Relaxed surfaces of LaRu2Ga2B (P4/mmm)

Miller indices refer to the conventional cell with roughly a = 4.2 Å, c = 5.6 Å. A slab's termination, or an adsorbate's site, needn't be the most stable one. Unless it was free, the lattice is the bulk crystal's, which may come from another functional.

A (001) slab (3 B, 6 Ga, 3 La and 6 Ru atoms), relaxed in PBEsol with the first 8 atoms held:
18
Lattice="4.1692 0 0 0 4.1692 0 0 0 31.0486" pbc="T T F"
Ga 2.085 2.085 12.085
La 0 0 13.392
Ga 2.085 2.085 14.698
B 0 0 16.177
Ru 2.085 0 16.177
Ru 0 2.085 16.177
Ga 2.085 2.085 17.657
La 0 0 18.963
La 0 0 8.058
Ga 2.085 2.085 9.01
Ru 2.085 0 10.577
Ru 0 2.085 10.577
B 0 0 10.683
Ga 2.085 2.085 20.216
Ru 2.085 0 21.668
Ru 0 2.085 21.668
B 0 0 21.85
Ga 2.085 2.085 23.049

A (001) slab (6 B, 12 Ga, 6 La and 12 Ru atoms), relaxed in PBEsol:
36
Lattice="4.1692 0 0 0 8.3384 0 0 0 32.355" pbc="T T F"
La 0 0 8.19
Ga 2.085 2.158 9.094
Ga 2.085 6.18 9.094
B 0 4.169 10.392
Ru 2.085 0 10.648
Ru 0 2.087 10.621
Ru 0 6.252 10.621
Ru 2.085 4.169 10.667
B 0 0 10.784
Ga 2.085 2.07 12.085
Ga 2.085 6.268 12.085
La 0 4.169 13.309
La 0 0 13.46
Ga 2.085 2.089 14.695
Ga 2.085 6.249 14.695
B 0 4.169 16.11
B 0 0 16.245
Ru 2.085 0 16.187
Ru 0 2.085 16.177
Ru 2.085 4.169 16.168
Ru 0 6.254 16.177
Ga 2.085 2.08 17.66
Ga 2.085 6.258 17.66
La 0 4.169 18.895
La 0 0 19.046
Ga 2.085 2.099 20.27
Ga 2.085 6.24 20.27
B 0 4.169 21.571
Ru 2.085 0 21.688
Ru 0 2.082 21.734
Ru 2.085 4.169 21.707
Ru 0 6.256 21.734
B 0 0 21.963
Ga 2.085 2.011 23.261
Ga 2.085 6.327 23.261
La 0 4.169 24.165
